Relaxed crystal structures

Gd6MnPo2 (P-62m), relaxed in r2SCAN:
{"group": "P-62m", "cell": {"a": 8.47, "c": 4.351}, "sites": [["Gd", "3f", 0.4062, 0, 0], ["Gd", "3g", 0.7624, 0, 0.5], ["Mn", "1a", 0, 0, 0], ["Po", "2d", "1/3", "2/3", 0.5]]}

GdRhTe (P63mc), relaxed in r2SCAN:
{"group": "P6_3mc", "cell": {"a": 4.465, "c": 7.766}, "sites": [["Gd", "2a", 0, 0, 0], ["Rh", "2b", "1/3", "2/3", 0.8069], ["Te", "2b", "1/3", "2/3", 0.2398]]}
